Relaxed surfaces of Sb5Se8 (F-43m)

Miller indices refer to the conventional cell with roughly a = 11.9 Å. A slab's termination, or an adsorbate's site, needn't be the most stable one. Unless it was free, the lattice is the bulk crystal's, which may come from another functional.

A (100) slab with H added as an adsorbate (1 H, 10 Sb and 16 Se atoms), relaxed in RPBE with the first 13 atoms held:
27
Lattice="8.5542 0 0 0 8.5542 0 0 0 23.3991" pbc="T T F"
Se 2.26 0 5.898
Se 6.294 0 5.898
Se 2.266 4.277 6.025
Se 6.288 4.277 6.025
Sb 4.277 2.206 6.068
Sb 4.277 6.348 6.068
Sb 0 0 7.33
Se 4.277 2.262 8.698
Sb 2.209 4.277 8.703
Sb 6.345 4.277 8.703
Se 4.277 6.292 8.698
Se 0 2.193 8.887
Se 0 6.362 8.887
Se 2.134 4.213 11.98
Se 6.42 4.213 11.98
Sb 0 2.302 12.231
Se 2.059 0.06 12.501
Se 6.495 0.06 12.501
Sb 0 6.761 12.518
Sb 4.277 4.372 13.549
Se 0 2.439 14.899
Se 4.277 2.235 15.026
Sb 2.002 0.382 15.111
Sb 6.553 0.382 15.111
Se 0 6.82 15.169
Se 4.277 7.035 15.685
H 4.277 7.526 17.092

A (100) slab (10 Sb and 16 Se atoms), relaxed in RPBE with the first 13 atoms held:
26
Lattice="8.5542 0 0 0 8.5542 0 0 0 23.3991" pbc="T T F"
Se 2.26 0 5.898
Se 6.294 0 5.898
Se 2.266 4.277 6.025
Se 6.288 4.277 6.025
Sb 4.277 2.206 6.068
Sb 4.277 6.348 6.068
Sb 0 0 7.33
Se 4.277 2.262 8.698
Sb 2.209 4.277 8.703
Sb 6.345 4.277 8.703
Se 4.277 6.292 8.698
Se 0 2.193 8.887
Se 0 6.362 8.887
Se 2.116 4.239 12.02
Se 6.438 4.239 12.02
Sb 0 2.024 12.235
Sb 0 6.449 12.235
Se 1.998 8.516 12.236
Se 6.556 8.516 12.236
Sb 4.277 4.237 13.586
Se 0 1.993 14.896
Se 0 6.489 14.902
Sb 2.072 8.516 14.871
Sb 6.482 8.516 14.871
Se 4.277 1.932 15.001
Se 4.277 6.533 14.983

A (100) slab with N added as an adsorbate (1 N, 10 Sb and 16 Se atoms), relaxed in RPBE with the first 13 atoms held:
27
Lattice="8.5542 0 0 0 8.5542 0 0 0 23.3991" pbc="T T F"
Se 2.26 0 5.898
Se 6.294 0 5.898
Se 2.266 4.277 6.025
Se 6.288 4.277 6.025
Sb 4.277 2.206 6.068
Sb 4.277 6.348 6.068
Sb 0 0 7.33
Se 4.277 2.262 8.698
Sb 2.209 4.277 8.703
Sb 6.345 4.277 8.703
Se 4.277 6.292 8.698
Se 0 2.193 8.887
Se 0 6.362 8.887
Se 6.077 4.277 11.937
Se 2.364 4.277 12.38
Se 2.428 0 12.492
Se 6.785 0 12.503
Sb 0.273 2.268 12.462
N 7.805 4.277 12.507
Sb 0.273 6.286 12.462
Sb 4.379 4.277 14.088
Sb 2.419 0 15.029
Sb 6.951 0 15.06
Se 0.285 2.016 15.146
Se 0.285 6.538 15.146
Se 4.397 2.173 15.531
Se 4.397 6.381 15.531

A (100) slab with N added as an adsorbate (1 N, 10 Sb and 16 Se atoms), relaxed in RPBE with the first 13 atoms held:
27
Lattice="8.5542 0 0 0 8.5542 0 0 0 23.3991" pbc="T T F"
Se 2.26 0 5.898
Se 6.294 0 5.898
Se 2.266 4.277 6.025
Se 6.288 4.277 6.025
Sb 4.277 2.206 6.068
Sb 4.277 6.348 6.068
Sb 0 0 7.33
Se 4.277 2.262 8.698
Sb 2.209 4.277 8.703
Sb 6.345 4.277 8.703
Se 4.277 6.292 8.698
Se 0 2.193 8.887
Se 0 6.362 8.887
Se 2.288 4.516 11.908
Se 6.398 4.239 12.231
Sb 0.148 6.408 12.38
Se 2 8.535 12.385
Sb 8.422 1.93 12.504
Se 6.56 0.013 12.657
Sb 4.226 4.404 13.649
Se 0.376 6.198 14.982
Sb 2.11 8.27 15.012
Se 0.071 1.994 15.127
Se 4.348 6.64 15.09
Sb 6.611 0.087 15.376
Se 3.811 2.177 15.516
N 5.405 1.628 15.983

A (531) slab (30 Sb and 48 Se atoms), relaxed in r2SCAN+rVV10 with the first 37 atoms held:
78
Lattice="14.3684 0 0 -2.3947 14.1675 0 0 0 28.3906" pbc="T T F"
Se 2.445 0.413 11.428
Se 1.255 7.381 11.431
Se 8.44 7.557 11.527
Sb 0.17 4.886 11.886
Sb 0 0 12.187
Se 5.962 2.197 12.398
Se 13.146 2.273 12.44
Se 4.789 9.285 12.482
Se 11.858 9.29 12.471
Sb 3.507 6.578 12.807
Sb 10.691 6.837 12.948
Sb 2.395 13.676 13.089
Se 2.395 4.107 13.318
Se 9.629 4.056 13.411
Se 8.44 11.024 13.414
Se 1.255 11.2 13.51
Sb 7.354 8.529 13.869
Sb 7.184 3.643 14.17
Se 13.146 5.84 14.382
Se 5.962 5.916 14.423
Se 4.674 12.934 14.454
Se 11.974 12.928 14.465
Sb 10.691 10.221 14.79
Sb 3.507 10.48 14.931
Sb 11.974 3.152 15.072
Se 9.579 7.75 15.301
Se 3.65 0.499 15.397
Se 2.445 7.699 15.394
Se 10.834 0.676 15.493
Sb 0.17 12.172 15.852
Sb 0 7.286 16.153
Se -0.116 2.409 16.437
Se 7.184 2.403 16.448
Se 5.962 9.483 16.365
Se -1.222 9.559 16.406
Sb 3.507 13.864 16.773
Sb 10.691 14.123 16.914
Se 8.042 0.592 7.425
Sb 9.401 2.745 7.458
Se 11.622 1.849 8.522
Se 3.449 9.086 8.568
Sb 8.08 13.546 9.105
Sb 2.568 6.65 9.272
Se 7.094 10.677 9.464
Se 8.304 3.669 9.669
Se 1.181 3.861 9.66
Sb 7.174 1.088 9.982
Sb 4.721 10.484 10.243
Se 3.437 12.645 10.319
Se 10.257 12.782 10.309
Se 11.914 5.535 10.452
Se 4.659 5.765 10.498
Sb 10.801 3.235 10.934
Sb 3.269 2.988 11.049
Sb 9.487 10.152 11.128
Se 9.251 0.195 11.258
Sb 4.867 6.797 16.948
Se 10.808 4.081 17.34
Se 2.412 11.366 17.256
Se 9.593 11.285 17.373
Se 3.697 4.227 17.54
Sb 9.787 1.569 17.765
Sb 7.214 10.915 18.081
Se 0.095 6.019 18.317
Se 7.083 6.078 18.31
Se -1.21 13.259 18.27
Se 6.041 13.111 18.355
Sb 13.185 3.347 18.673
Sb 5.741 3.328 19
Se 12.022 0.915 19.237
Se 4.734 0.83 19.283
Se 3.744 7.775 19.329
Sb 2.588 5.141 19.801
Sb 2.31 0.364 20.161
Se 1.203 2.694 20.185
Se 7.172 9.651 20.273
Sb 6.038 7.222 20.398
Se 4.71 4.415 21.189

A (511) slab (25 Sb and 40 Se atoms), relaxed in r2SCAN+rVV10 with the first 26 atoms held:
65
Lattice="8.2956 0 0 -4.1478 21.5526 0 0 0 27.1397" pbc="T T F"
Sb 0 16.078 11.656
Se 0 7.3 12.039
Se 4.148 7.218 12.121
Se -1.974 17.941 12.148
Se 1.974 17.941 12.148
Sb 4.148 13.57 12.362
Sb 1.927 9.208 12.544
Sb 6.369 9.208 12.544
Sb 0 19.786 12.704
Se 0 11.098 13.113
Se 2.117 0.407 13.179
Se 6.178 0.407 13.179
Se 4.148 11.125 13.226
Sb 4.148 2.508 13.913
Se 0 15.283 14.296
Se 2.174 4.371 14.406
Se 6.121 4.371 14.406
Se 4.148 15.2 14.379
Sb 0 0 14.62
Sb -1.927 17.191 14.802
Sb 1.927 17.191 14.802
Sb 4.148 6.216 14.962
Se 2.117 8.39 15.437
Se 6.178 8.39 15.437
Se 0 19.081 15.371
Se 4.148 19.108 15.484
Sb 0 0.387 7.399
Se 2.02 2.012 7.729
Se 6.275 2.012 7.729
Sb 0 4.069 8.463
Se 1.895 6.184 8.621
Se 6.4 6.184 8.621
Sb 0 7.97 9.423
Se 4.148 20.898 9.782
Se 0 20.926 9.867
Sb 4.148 5.633 10.022
Se 2.026 10.05 10.036
Se 6.27 10.05 10.036
Sb 2.12 1.186 10.366
Sb 6.176 1.186 10.366
Sb 0 11.78 10.566
Se 0 3.333 10.887
Se -2.073 13.99 11.027
Se 2.073 13.99 11.027
Se 4.148 3.135 11.184
Sb 4.148 10.547 16.167
Se 0 1.724 16.525
Se 4.148 1.802 16.681
Se -2.15 12.349 16.67
Se 2.15 12.349 16.67
Sb 0 8.007 16.838
Sb 2.185 3.659 16.978
Sb 6.11 3.659 16.978
Sb 4.148 14.431 17.264
Se 4.148 5.546 17.565
Se -2.061 16.356 17.624
Se 2.061 16.356 17.624
Se 0 5.643 17.655
Se 4.148 9.732 18.7
Se 0 9.603 18.788
Sb 0 16.016 19.149
Sb -2.162 11.656 19.181
Sb 2.162 11.656 19.181
Se 0 13.521 19.72
Se 4.148 13.519 19.803

A (331) slab (30 Sb and 48 Se atoms), relaxed in r2SCAN+rVV10 with the first 20 atoms held:
78
Lattice="8.2956 0 0 4.1478 18.0799 0 0 0 32.1661" pbc="T T F"
Se 8.296 11.379 14.339
Se 4.148 11.465 14.26
Se 2.174 2.31 14.391
Se 6.121 2.31 14.391
Sb 6.369 17.705 15.023
Sb 10.222 17.705 15.023
Sb 8.296 8.497 15.214
Se 6.178 14.779 15.713
Se 10.413 14.779 15.713
Se 4.148 5.689 15.769
Se 8.296 5.802 15.801
Sb 8.296 13.322 16.056
Sb 4.148 2.72 16.273
Se 4.148 0.046 16.952
Se 4.148 18.04 17.03
Se 6.322 8.971 17.082
Se 10.269 8.971 17.082
Sb 1.927 6.287 17.715
Sb 6.369 6.287 17.715
Sb 4.148 15.158 17.906
Se 8.296 3.915 7.601
Sb 8.296 6.504 7.625
Se 4.148 16.07 9.041
Se 1.977 6.829 9.3
Se 6.319 6.829 9.3
Sb 1.905 3.998 9.749
Sb 6.391 3.998 9.749
Sb 4.148 13.523 9.975
Se 2.153 1.16 10.195
Se 6.143 1.16 10.195
Se 8.296 10.108 10.349
Se 4.148 10.493 10.478
Sb 4.148 17.989 10.653
Sb 8.296 7.652 11.17
Se 8.296 4.178 11.544
Se 4.148 4.387 11.516
Se 6.096 13.777 11.677
Se 10.495 13.777 11.677
Sb 6.099 10.948 12.257
Sb 10.492 10.948 12.257
Sb 4.148 1.707 12.514
Se 4.148 17.202 13.035
Se 2.085 8.233 13.172
Se 6.211 8.233 13.172
Se 8.296 17.068 13.212
Sb 4.148 6.574 13.31
Sb 4.148 14.054 13.696
Se 2.189 3.354 18.455
Se 6.107 3.354 18.455
Se 8.296 12.354 18.451
Se 4.148 12.505 18.555
Sb 8.296 1.937 18.689
Sb 8.296 9.382 18.97
Se 8.296 6.71 19.629
Se 4.148 6.742 19.721
Se 6.124 15.632 19.726
Se 10.467 15.632 19.726
Sb 6.098 12.983 20.471
Sb 10.493 12.983 20.471
Sb 4.148 3.901 20.573
Se 8.296 0.987 21.048
Se 6.231 9.987 21.16
Se 10.36 9.987 21.16
Se 4.148 1.102 21.276
Sb 4.148 8.649 21.426
Sb 4.148 16.137 21.591
Se 4.148 13.473 22.334
Se 2.207 4.37 22.443
Se 6.089 4.37 22.443
Se 8.296 13.536 22.409
Sb 2.294 1.374 23.183
Sb 6.002 1.374 23.183
Se 6.228 16.783 23.655
Se 10.363 16.783 23.655
Se 4.148 7.662 23.764
Sb 4.148 5.024 24.032
Sb 8.296 15.311 24.225
Se 4.148 1.853 24.98

A (310) slab (30 Sb and 48 Se atoms), relaxed in r2SCAN+rVV10 with the first 32 atoms held:
78
Lattice="11.7318 0 0 0 18.5496 0 0 0 27.3425" pbc="T T F"
Se 10.235 5.604 11.797
Se 4.369 14.801 11.836
Se 10.336 14.929 11.771
Sb 1.362 14.971 11.75
Sb 7.228 5.433 11.882
Se 4.47 5.475 11.861
Sb 10.369 17.556 12.612
Sb 0 3.71 12.744
Se 7.363 8.328 12.705
Se 1.396 17.577 12.654
Se 1.396 8.392 12.834
Se 7.363 17.642 12.783
Sb 10.369 8.413 12.876
Se 4.47 1.945 13.626
Sb 7.228 1.987 13.605
Se 10.235 1.816 13.691
Sb 1.362 10.998 13.737
Se 10.336 11.04 13.716
Se 4.369 11.169 13.652
Sb 4.504 4.572 14.467
Se 7.261 4.593 14.509
Se 1.497 4.657 14.638
Sb 5.866 9.275 14.599
Se 1.497 13.893 14.56
Sb 4.504 13.978 14.73
Se 7.261 13.957 14.689
Se 4.369 7.381 15.546
Se 10.336 7.51 15.481
Sb 1.362 7.552 15.46
Se 10.235 16.734 15.507
Se 4.47 16.605 15.571
Sb 7.228 16.563 15.592
Se 7.715 10.322 7.335
Sb 4.055 9.386 7.857
Se 3.82 11.934 7.992
Sb 7.468 12.789 8.208
Se 10.042 13.184 8.232
Se 1.64 8.549 8.277
Sb 0.378 10.746 8.767
Se 1.284 15.712 9.203
Sb 10.231 15.655 9.214
Se 7.285 15.782 9.15
Sb 7.706 9.496 9.794
Se 4.417 0.005 10.064
Se 10.412 9.24 10.061
Se 10.37 0.076 10.191
Sb 1.281 18.491 10.153
Se 4.634 9.159 10.403
Sb 4.236 11.743 10.667
Se 7.314 11.936 10.708
Se 1.566 2.643 10.934
Se 7.266 2.842 11.016
Se 1.416 11.804 10.96
Sb 5.834 16.699 10.95
Sb 4.479 2.775 11.109
Sb 10.345 10.21 16.233
Se 1.4 10.143 16.326
Se 7.282 1.18 16.382
Se 7.432 10.342 16.408
Sb 11.7 14.835 16.392
Se 1.448 1.049 16.634
Sb 10.102 1.242 16.676
Se 10.5 3.826 16.939
Se 4.504 12.909 17.152
Sb 7.147 13.043 17.19
Se 4.546 3.745 17.281
Se 10.283 12.98 17.278
Sb 1.84 3.489 17.549
Se 7.15 15.822 18.14
Sb 4.365 15.879 18.129
Se 1.419 15.753 18.192
Sb 6.244 2.239 18.576
Sb 1.602 0.195 19.134
Se 7.506 4.436 19.065
Se 4.176 18.35 19.11
Se 9.686 1.051 19.35
Sb 9.921 3.599 19.486
Se 1.85 2.663 20.007

A (100) slab with O added as an adsorbate (1 O, 10 Sb and 16 Se atoms), relaxed in RPBE with the first 13 atoms held:
27
Lattice="8.5542 0 0 0 8.5542 0 0 0 23.3991" pbc="T T F"
Se 2.26 0 5.898
Se 6.294 0 5.898
Se 2.266 4.277 6.025
Se 6.288 4.277 6.025
Sb 4.277 2.206 6.068
Sb 4.277 6.348 6.068
Sb 0 0 7.33
Se 4.277 2.262 8.698
Sb 2.209 4.277 8.703
Sb 6.345 4.277 8.703
Se 4.277 6.292 8.698
Se 0 2.193 8.887
Se 0 6.362 8.887
Se 2.088 4.083 11.983
Se 6.296 4.36 12.086
Se 1.874 0.029 12.447
Sb 0.073 2.15 12.378
Sb 8.236 6.585 12.48
Se 6.324 8.485 12.62
Sb 4.159 4.101 13.651
Se 0.086 2.29 14.994
Sb 1.9 0.166 15.079
Se 8.499 6.507 15.09
Se 4.186 1.825 15.21
Sb 6.41 0.002 15.262
Se 3.546 6.365 15.368
O 5.183 6.963 15.834

A (100) slab with O added as an adsorbate (1 O, 10 Sb and 16 Se atoms), relaxed in RPBE with the first 13 atoms held:
27
Lattice="8.5542 0 0 0 8.5542 0 0 0 23.3991" pbc="T T F"
Se 2.26 0 5.898
Se 6.294 0 5.898
Se 2.266 4.277 6.025
Se 6.288 4.277 6.025
Sb 4.277 2.206 6.068
Sb 4.277 6.348 6.068
Sb 0 0 7.33
Se 4.277 2.262 8.698
Sb 2.209 4.277 8.703
Sb 6.345 4.277 8.703
Se 4.277 6.292 8.698
Se 0 2.193 8.887
Se 0 6.362 8.887
Se 2.168 4.147 12.014
Se 6.386 4.147 12.014
Sb 0 2.124 12.28
Sb 0 6.567 12.385
Se 2.001 8.506 12.446
Se 6.553 8.506 12.446
Sb 4.277 4.124 13.595
Se 0 2.202 14.923
Se 4.277 1.869 14.97
Se 0 6.522 15.039
Sb 1.967 0.08 15.083
Sb 6.587 0.08 15.083
Se 4.277 6.79 15.178
O 4.277 6.364 16.812

A (100) slab (10 Sb and 16 Se atoms), relaxed in RPBE with the first 13 atoms held:
26
Lattice="8.5542 0 0 0 8.5542 0 0 0 23.3991" pbc="T T F"
Se 2.26 0 5.898
Se 6.294 0 5.898
Se 2.266 4.277 6.025
Se 6.288 4.277 6.025
Sb 4.277 2.206 6.068
Sb 4.277 6.348 6.068
Sb 0 0 7.33
Se 4.277 2.262 8.698
Sb 2.209 4.277 8.703
Sb 6.345 4.277 8.703
Se 4.277 6.292 8.698
Se 0 2.193 8.887
Se 0 6.362 8.887
Se 2.121 4.182 12.034
Se 6.518 4.352 12.038
Sb 0.176 2.054 12.238
Sb 8.466 6.482 12.23
Se 6.565 0.001 12.254
Se 2.079 8.533 12.25
Sb 4.322 4.265 13.599
Sb 6.536 0.247 14.876
Se 0.026 2.044 14.906
Se 0.067 6.488 14.901
Sb 2.114 8.282 14.872
Se 4.457 2.067 15.112
Se 4.195 6.465 15.108

A (100) slab with CO added as an adsorbate (1 C, 1 O, 10 Sb and 16 Se atoms), relaxed in RPBE with the first 13 atoms held:
28
Lattice="8.5542 0 0 0 8.5542 0 0 0 23.3991" pbc="T T F"
Se 2.26 0 5.898
Se 6.294 0 5.898
Se 2.266 4.277 6.025
Se 6.288 4.277 6.025
Sb 4.277 2.206 6.068
Sb 4.277 6.348 6.068
Sb 0 0 7.33
Se 4.277 2.262 8.698
Sb 2.209 4.277 8.703
Sb 6.345 4.277 8.703
Se 4.277 6.292 8.698
Se 0 2.193 8.887
Se 0 6.362 8.887
Se 2.073 4.272 12.022
Se 6.466 4.272 12.022
Sb 8.548 2.061 12.195
Sb 8.546 6.482 12.196
Se 2.007 8.548 12.197
Se 6.534 8.549 12.202
Sb 4.269 4.272 13.569
Sb 2.067 8.548 14.827
Sb 6.481 8.548 14.832
Se 8.55 2.002 14.873
Se 8.548 6.54 14.875
Se 4.268 2.014 14.998
Se 4.27 6.529 15.001
C 6.727 3.195 18.652
O 6.6 4.326 18.725

A (100) slab with OH added as an adsorbate (1 H, 1 O, 10 Sb and 16 Se atoms), relaxed in RPBE with the first 13 atoms held:
28
Lattice="8.5542 0 0 0 8.5542 0 0 0 23.3991" pbc="T T F"
Se 2.26 0 5.898
Se 6.294 0 5.898
Se 2.266 4.277 6.025
Se 6.288 4.277 6.025
Sb 4.277 2.206 6.068
Sb 4.277 6.348 6.068
Sb 0 0 7.33
Se 4.277 2.262 8.698
Sb 2.209 4.277 8.703
Sb 6.345 4.277 8.703
Se 4.277 6.292 8.698
Se 0 2.193 8.887
Se 0 6.362 8.887
Se 6.468 4.284 11.917
Se 2.072 8.537 11.89
Se 6.727 0.001 12.11
Sb 0.287 1.95 12.121
Se 2.331 4.227 12.085
Sb 0.231 6.613 12.133
Sb 4.517 4.273 13.534
Sb 6.606 0.074 14.751
Se 0.128 1.94 14.858
Se 0.123 6.58 14.878
Se 4.622 2.179 15.019
Se 4.541 6.334 15.016
Sb 2.041 8.456 15.174
O 1.747 8.344 17.18
H 2.336 0.409 17.645

A (100) slab with C added as an adsorbate (1 C, 10 Sb and 16 Se atoms), relaxed in RPBE with the first 13 atoms held:
27
Lattice="8.5542 0 0 0 8.5542 0 0 0 23.3991" pbc="T T F"
Se 2.26 0 5.898
Se 6.294 0 5.898
Se 2.266 4.277 6.025
Se 6.288 4.277 6.025
Sb 4.277 2.206 6.068
Sb 4.277 6.348 6.068
Sb 0 0 7.33
Se 4.277 2.262 8.698
Sb 2.209 4.277 8.703
Sb 6.345 4.277 8.703
Se 4.277 6.292 8.698
Se 0 2.193 8.887
Se 0 6.362 8.887
Sb 8.431 6.459 11.753
Se 2.194 4.274 11.913
Se 6.346 4.363 11.904
Se 1.995 8.491 11.889
Sb 0.002 1.947 11.986
Se 6.664 8.542 11.992
Sb 4.22 4.098 13.485
Sb 2.211 8.213 14.514
Se 0.043 1.988 14.783
Se 4.136 6.358 14.83
Se 0.182 6.55 14.862
Sb 6.933 8.551 14.974
C 7.294 0.277 17.196
Se 6.796 0.798 18.743

A (100) slab with C added as an adsorbate (1 C, 10 Sb and 16 Se atoms), relaxed in RPBE with the first 13 atoms held:
27
Lattice="8.5542 0 0 0 8.5542 0 0 0 23.3991" pbc="T T F"
Se 2.26 0 5.898
Se 6.294 0 5.898
Se 2.266 4.277 6.025
Se 6.288 4.277 6.025
Sb 4.277 2.206 6.068
Sb 4.277 6.348 6.068
Sb 0 0 7.33
Se 4.277 2.262 8.698
Sb 2.209 4.277 8.703
Sb 6.345 4.277 8.703
Se 4.277 6.292 8.698
Se 0 2.193 8.887
Se 0 6.362 8.887
Se 5.839 4.277 11.874
Se 6.791 0 12.113
C 7.551 4.277 12.322
Sb 0.22 2.274 12.471
Sb 0.22 6.28 12.471
Se 2.198 4.277 12.71
Se 2.262 0 12.835
Sb 6.522 0 14.692
Sb 4.068 4.277 14.674
Se 8.222 2.057 15.07
Se 8.222 6.497 15.07
Sb 1.989 0 15.406
Se 3.613 2.18 16.142
Se 3.613 6.374 16.142

A (100) slab with C added as an adsorbate (1 C, 10 Sb and 16 Se atoms), relaxed in RPBE with the first 13 atoms held:
27
Lattice="8.5542 0 0 0 8.5542 0 0 0 23.3991" pbc="T T F"
Se 2.26 0 5.898
Se 6.294 0 5.898
Se 2.266 4.277 6.025
Se 6.288 4.277 6.025
Sb 4.277 2.206 6.068
Sb 4.277 6.348 6.068
Sb 0 0 7.33
Se 4.277 2.262 8.698
Sb 2.209 4.277 8.703
Sb 6.345 4.277 8.703
Se 4.277 6.292 8.698
Se 0 2.193 8.887
Se 0 6.362 8.887
Sb 0 2.187 11.701
Sb 0 6.494 11.841
Se 2.157 4.171 11.904
Se 6.397 4.171 11.904
Se 1.959 8.496 11.906
Se 6.595 8.496 11.906
Sb 4.277 4.281 13.52
Sb 1.897 0.012 14.548
Sb 6.657 0.012 14.548
Se 4.277 2.025 14.714
Se 0 6.569 14.718
Se 0 1.861 14.866
C 4.277 8.346 19.207
Se 4.277 1.48 19.319

A (100) slab with Se2 beyond the crystal's formula (20 Sb and 34 Se atoms), relaxed in r2SCAN+rVV10:
54
Lattice="11.7318 0 0 0 11.7318 0 0 0 28.8832" pbc="T T F"
Se 2.96 2.878 7.73
Se 4.222 1.632 9.404
Se 1.694 4.117 9.404
Sb 1.349 1.272 10.052
Sb 4.572 4.483 10.062
Se 10.252 1.315 10.155
Se 7.391 4.44 10.159
Se 4.52 7.33 10.158
Sb 7.314 7.255 10.226
Se 10.23 7.333 10.165
Se 1.396 10.153 10.163
Se 7.417 10.151 10.159
Sb 10.337 10.232 10.218
Sb 5.828 0.012 11.368
Sb 0.09 5.743 11.375
Se 1.453 1.368 12.699
Se 4.467 4.392 12.712
Sb 10.345 1.368 12.803
Sb 7.291 4.391 12.814
Sb 4.466 7.233 12.807
Sb 1.442 10.268 12.81
Se 10.383 10.301 12.844
Se 7.261 7.187 12.853
Se 7.394 1.296 12.988
Se 10.255 4.46 12.998
Se 1.372 7.308 12.995
Se 4.542 10.184 12.994
Se 10.203 1.296 15.895
Se 7.343 4.46 15.886
Se 4.494 7.308 15.888
Se 1.324 10.184 15.889
Se 10.337 7.187 16.03
Se 7.215 10.301 16.039
Sb 7.253 1.368 16.08
Sb 10.306 4.391 16.07
Sb 1.4 7.233 16.076
Sb 4.424 10.268 16.073
Se 4.413 1.368 16.185
Se 1.399 4.392 16.172
Sb 0.038 0.012 17.515
Sb 5.776 5.743 17.508
Se 7.346 1.315 18.728
Se 10.207 4.44 18.724
Se 1.346 7.33 18.725
Se 7.367 7.333 18.718
Sb 10.284 7.255 18.657
Se 4.47 10.153 18.72
Sb 7.261 10.232 18.665
Se 10.18 10.151 18.724
Sb 4.517 1.272 18.831
Sb 1.294 4.483 18.821
Se 1.643 1.632 19.479
Se 4.172 4.117 19.479
Se 2.906 2.878 21.153

A (100) slab with Sb5Se6 beyond the crystal's formula (20 Sb and 30 Se atoms), relaxed in r2SCAN+rVV10:
50
Lattice="11.7318 0 0 0 11.7318 0 0 0 23.1404" pbc="T T F"
Se 9.952 6.945 7.236
Se 3.965 7.677 7.169
Se 1.254 10.412 7.186
Se 1.568 4.692 7.299
Sb 1.346 7.468 7.278
Se 4.677 1.672 7.399
Sb 10.421 4.42 7.399
Se 6.989 10.016 7.425
Sb 4.283 10.301 7.38
Se 7.646 4.005 7.462
Sb 7.231 1.371 7.571
Sb 11.412 0.204 8.428
Sb 5.92 5.822 8.457
Sb 1.51 4.598 9.947
Sb 10.208 7.212 9.934
Se 1.275 7.378 9.919
Se 10.133 10.224 9.929
Se 1.372 1.436 10.02
Se 10.468 4.421 10.025
Sb 7.132 10.157 10.033
Se 4.273 10.39 10.019
Sb 4.408 1.418 10.091
Se 7.203 1.224 10.192
Se 4.522 4.504 10.165
Se 7.245 7.131 10.278
Se 10.395 1.224 12.948
Se 10.353 7.131 12.862
Sb 1.458 1.418 13.049
Se 1.344 4.504 12.975
Se 4.494 1.436 13.121
Se 7.13 4.421 13.115
Sb 10.465 10.157 13.107
Se 1.593 10.39 13.121
Sb 4.356 4.598 13.193
Sb 7.39 7.212 13.207
Se 4.591 7.378 13.222
Se 7.465 10.224 13.211
Sb 6.185 0.204 14.712
Sb 11.677 5.822 14.683
Sb 10.366 1.371 15.57
Se 1.189 1.672 15.741
Se 9.952 4.005 15.678
Sb 7.177 4.42 15.741
Se 10.609 10.016 15.715
Se 4.298 4.692 15.842
Sb 1.583 10.301 15.761
Se 7.646 6.945 15.904
Sb 4.52 7.468 15.862
Se 1.901 7.677 15.972
Se 4.612 10.412 15.954

A (100) slab with Se4 beyond the crystal's formula (20 Sb and 36 Se atoms), relaxed in r2SCAN+rVV10:
56
Lattice="11.7318 0 0 0 11.7318 0 0 0 28.8832" pbc="T T F"
Se 3.076 1.832 7.107
Se 2.92 4.179 7.188
Se 4.108 1.291 9.188
Se 1.748 4.578 9.233
Sb 1.459 1.23 9.948
Sb 4.393 4.602 10.035
Se 10.097 1.405 10.115
Se 4.521 7.258 10.086
Se 1.338 10.296 10.066
Se 7.468 4.451 10.151
Sb 7.508 7.107 10.22
Se 10.255 7.376 10.185
Se 7.317 10.212 10.196
Sb 10.05 10.477 10.207
Sb 5.781 0.098 11.458
Sb 0.068 5.786 11.457
Se 1.462 1.479 12.599
Sb 10.385 1.51 12.738
Se 4.414 4.425 12.725
Sb 1.359 10.317 12.731
Sb 7.227 4.377 12.792
Se 7.264 7.189 12.843
Sb 4.501 7.263 12.779
Se 10.33 10.421 12.824
Se 7.379 1.355 13.045
Se 1.332 7.437 13.015
Se 4.531 10.194 13.03
Se 10.224 4.525 13.064
Se 10.224 1.341 15.819
Se 7.379 4.511 15.838
Se 4.531 7.404 15.853
Se 1.332 10.161 15.868
Se 7.264 10.409 16.041
Sb 7.227 1.489 16.092
Sb 10.385 4.356 16.145
Se 10.33 7.177 16.06
Sb 4.501 10.334 16.104
Se 4.414 1.441 16.159
Sb 1.359 7.281 16.152
Se 1.462 4.387 16.284
Sb 0.068 0.08 17.426
Sb 5.781 5.768 17.425
Se 7.468 1.415 18.732
Sb 10.05 7.121 18.676
Se 7.317 7.386 18.688
Se 10.255 10.221 18.698
Sb 7.508 10.491 18.663
Sb 4.393 1.263 18.848
Se 10.097 4.461 18.769
Se 1.338 7.302 18.817
Se 4.521 10.34 18.798
Sb 1.459 4.636 18.936
Se 1.748 1.288 19.65
Se 4.108 4.575 19.696
Se 2.92 1.687 21.696
Se 3.076 4.034 21.776

A (100) slab with Sb3Se4 beyond the crystal's formula (13 Sb and 20 Se atoms), relaxed in r2SCAN+rVV10:
33
Lattice="8.2956 0 0 0 8.2956 0 0 0 28.8028" pbc="T T F"
Se 1.867 0 7.34
Se 6.429 0 7.34
Sb 0 1.88 7.708
Sb 0 6.416 7.708
Se 4.148 1.964 10.064
Se 4.148 6.331 10.064
Se 0 2.067 10.197
Se 0 6.228 10.197
Sb 2.211 0 10.254
Sb 6.085 0 10.254
Sb 4.148 2.304 12.946
Se 2.173 4.148 12.927
Se 6.123 4.148 12.927
Sb 4.148 5.991 12.946
Se 2.231 0 13.049
Se 6.064 0 13.049
Sb 0 0 14.401
Se 0 2.231 15.754
Se 0 6.064 15.754
Se 4.148 2.173 15.876
Sb 2.304 4.148 15.857
Sb 5.991 4.148 15.857
Se 4.148 6.123 15.876
Sb 0 2.211 18.548
Sb 0 6.085 18.548
Se 2.067 0 18.606
Se 6.228 0 18.606
Se 1.964 4.148 18.738
Se 6.331 4.148 18.738
Sb 1.88 0 21.095
Sb 6.416 0 21.095
Se 0 1.867 21.463
Se 0 6.429 21.463

A (100) slab with Se4 beyond the crystal's formula (10 Sb and 20 Se atoms), relaxed in r2SCAN+rVV10:
30
Lattice="8.2956 0 0 0 8.2956 0 0 0 28.8832" pbc="T T F"
Se 0.526 4.118 7.342
Se 8.09 6.312 7.415
Se 1.864 3.98 9.3
Se 6.158 3.786 9.978
Sb 8.088 1.753 10.113
Sb 8.206 6.123 10.132
Se 1.882 7.949 10.077
Se 6.237 8.026 10.25
Sb 4.071 3.882 11.442
Se 0.103 1.831 12.724
Sb 1.984 8.076 12.747
Se 4.372 6.03 12.941
Se 0.116 6.186 13.048
Sb 6.423 8.06 12.988
Se 4.39 1.934 13.06
Se 2.191 4.157 15.657
Se 1.97 8.234 15.811
Sb 3.968 6.106 15.892
Se 6.234 8.285 15.96
Sb 4.066 2.251 16.091
Se 6.06 4.17 16.305
Sb 8.284 0.156 17.482
Se 3.682 6.3 18.628
Sb 1.825 4.395 18.658
Se 3.895 2.344 18.79
Sb 5.71 4.338 18.895
Se 8.053 6.324 18.872
Se 7.815 2.386 19.618
Se 2.01 4.624 21.339
Se 0.31 3.057 21.693
